Relaxed structures: Fm-3m VN(100) on I4/mmm In(101)

8 cells of VN(100) on 7 of In(101), with [01-1] along [10-1]; the film is strained by −0.2% and −0.6% in the plane and +0.4% along its normal. The learned potential PET-MAD placed the film on the substrate, for up to three pairs of terminations. DFT then relaxed up to 6 Å on each side of the interface, with the rest of the substrate held and the rest of the film rigid, and the same atoms of each slab alone.

The interface (35 In, 48 N and 48 V atoms), relaxed in r2SCAN+rVV10:
131
Lattice="0 5.7638 0 -11.5745 2.8819 0 0 0 38.4" pbc="T T F"
In -1.654 1.05 7.319
In -9.921 3.932 7.319
In -6.614 3.932 7.319
In -3.307 3.932 7.319
In 0 3.932 7.319
In -8.268 6.814 7.319
In -4.96 6.814 7.319
In 0 0.064 10.026
In -8.267 2.946 10.026
In -4.96 2.946 10.026
In -1.653 2.946 10.026
In -9.921 5.828 10.026
In -6.614 5.828 10.026
In -3.307 5.828 10.026
In -6.614 1.969 12.657
In -3.307 1.969 12.657
In 0 1.969 12.657
In -8.268 4.851 12.657
In -4.96 4.851 12.657
In -1.654 4.851 12.657
In -9.921 7.733 12.657
In -3.313 3.965 15.349
In -1.66 1.114 15.371
In -9.94 3.996 15.378
In -6.641 3.977 15.36
In -11.568 6.865 15.371
In -8.262 6.878 15.381
In -4.96 6.869 15.366
In -3.201 5.941 18.039
In -11.474 3.055 18.08
In -9.835 5.941 18.108
In -6.522 5.938 18.051
In -8.132 3.071 18.156
In -4.853 3.077 18.15
In -1.587 3.086 18.163
N -4.794 1.352 20.827
N -10.549 4.236 20.849
N -4.768 4.221 20.836
N -1.902 1.294 20.852
N -7.657 4.243 20.883
N -1.902 4.216 20.91
N -10.588 7.119 20.892
N -7.669 7.102 20.891
V -6.203 5.702 21.043
V -3.407 5.679 21.042
V -3.328 2.724 21.064
V -0.522 2.722 21.062
V -9.049 2.761 21.073
V -6.19 2.809 21.069
V -9.202 5.686 21.057
V -0.359 5.719 21.052
V -1.808 1.445 22.908
V -1.885 4.096 22.888
V -7.637 4.168 22.894
V -10.691 4.293 22.901
V -4.808 4.319 22.903
V -4.781 6.926 22.886
V -10.415 7.211 22.92
V -7.797 7.199 22.93
N -6.184 2.753 23.016
N -3.398 2.758 23.013
N -0.372 2.879 23.044
N -9.12 5.655 23.023
N -6.323 5.684 23.01
N -3.247 5.651 23.007
N -0.454 5.653 23.021
N -9.151 2.919 23.06
N -4.768 1.215 25.014
N -1.887 1.387 25.043
N -7.593 4.226 25.047
N -1.939 4.159 25.037
N -4.777 4.27 25.032
V -6.056 2.727 25.137
V -3.527 2.709 25.135
N -10.645 4.278 25.053
V -9.083 5.619 25.131
V -3.189 5.612 25.145
V -0.533 5.624 25.131
V -6.306 5.713 25.144
N -10.514 7.171 25.06
N -7.699 7.172 25.056
V -9.116 3.017 25.168
V -0.434 2.958 25.158
V -4.784 1.379 27.106
V -1.89 1.379 27.106
N -9.124 2.82 27.106
N -6.231 2.82 27.106
N -3.337 2.82 27.106
N -0.443 2.82 27.106
V -10.571 4.261 27.106
V -7.677 4.261 27.106
V -4.784 4.261 27.106
V -1.89 4.261 27.106
N -9.124 5.702 27.106
N -6.231 5.702 27.106
N -3.337 5.702 27.106
N -0.443 5.702 27.106
V -10.571 7.143 27.106
V -7.677 7.143 27.106
N -4.78 1.376 29.142
N -1.887 1.376 29.142
N -10.567 4.258 29.142
N -7.674 4.258 29.142
N -4.78 4.258 29.142
N -1.887 4.258 29.142
N -10.567 7.14 29.142
N -7.674 7.14 29.142
V -9.123 2.816 29.259
V -6.229 2.816 29.259
V -3.335 2.816 29.259
V -0.442 2.816 29.259
V -9.123 5.698 29.259
V -6.229 5.698 29.259
V -3.335 5.698 29.259
V -0.442 5.698 29.259
V -4.784 1.38 31.061
V -1.89 1.38 31.061
V -10.571 4.262 31.061
V -7.677 4.262 31.061
V -4.784 4.262 31.061
V -1.89 4.262 31.061
V -10.571 7.144 31.061
V -7.677 7.144 31.061
N -9.12 2.823 31.313
N -6.227 2.823 31.313
N -3.333 2.823 31.313
N -0.439 2.823 31.313
N -9.12 5.705 31.313
N -6.227 5.705 31.313
N -3.333 5.705 31.313
N -0.439 5.705 31.313

The strained slab of Fm-3m VN(100) alone (48 N and 48 V atoms), relaxed in r2SCAN+rVV10:
96
Lattice="0 5.7638 0 -11.5745 2.8819 0 0 0 24" pbc="T T F"
N -4.796 4.095 6.745
N -4.806 1.236 6.756
N -1.934 1.196 6.754
N -10.589 4.115 6.796
N -7.696 4.126 6.798
N -1.915 4.104 6.783
N -10.604 6.991 6.802
N -7.682 6.988 6.787
V -0.545 2.612 7.049
V -6.258 2.692 7.043
V -3.354 2.662 7.034
V -6.186 5.537 7.039
V -9.164 5.602 7.047
V -3.398 5.557 7.03
V -0.431 5.557 7.043
V -9.117 2.643 7.073
V -1.914 3.968 8.841
V -4.81 6.801 8.839
V -1.833 1.329 8.865
N -3.432 2.634 8.945
V -7.642 4.073 8.862
V -10.7 4.16 8.866
V -4.839 4.204 8.866
N -3.263 5.528 8.944
V -10.45 7.109 8.885
V -7.829 7.096 8.879
N -6.208 2.632 8.954
N -9.167 2.819 9.02
N -0.386 2.757 8.986
N -9.145 5.545 8.964
N -0.488 5.53 8.96
N -6.354 5.58 8.963
N -1.909 1.265 10.978
N -1.956 4.029 10.968
N -7.615 4.13 10.991
N -4.804 4.142 10.973
N -10.678 4.153 10.993
N -4.78 6.885 10.953
N -10.542 7.058 10.996
N -7.738 7.056 10.992
V -6.119 2.608 11.081
V -3.525 2.592 11.083
V -0.436 2.812 11.104
V -9.146 2.904 11.116
V -9.133 5.5 11.076
V -3.215 5.489 11.089
V -0.572 5.5 11.079
V -6.306 5.644 11.095
V -4.807 1.253 13.048
V -1.913 1.253 13.048
N -9.147 2.694 13.048
N -6.253 2.694 13.048
N -3.36 2.694 13.048
N -0.466 2.694 13.048
V -10.594 4.135 13.048
V -7.7 4.135 13.048
V -4.807 4.135 13.048
V -1.913 4.135 13.048
N -9.147 5.576 13.048
N -6.253 5.576 13.048
N -3.36 5.576 13.048
N -0.466 5.576 13.048
V -10.594 7.017 13.048
V -7.7 7.016 13.048
N -4.803 1.25 15.084
N -1.909 1.25 15.084
N -10.59 4.132 15.084
N -7.697 4.132 15.084
N -4.803 4.132 15.084
N -1.909 4.132 15.084
N -10.59 7.014 15.084
N -7.697 7.014 15.084
V -9.146 2.689 15.201
V -6.252 2.689 15.201
V -3.358 2.689 15.201
V -0.465 2.689 15.201
V -9.146 5.571 15.201
V -6.252 5.571 15.201
V -3.358 5.571 15.201
V -0.465 5.571 15.201
V -4.807 1.254 17.003
V -1.913 1.254 17.003
V -10.594 4.136 17.003
V -7.7 4.136 17.003
V -4.807 4.136 17.003
V -1.913 4.136 17.003
V -10.594 7.018 17.003
V -7.7 7.018 17.003
N -9.143 2.697 17.256
N -6.249 2.697 17.256
N -3.356 2.697 17.256
N -0.462 2.697 17.256
N -9.143 5.579 17.256
N -6.249 5.579 17.256
N -3.356 5.579 17.256
N -0.462 5.579 17.256
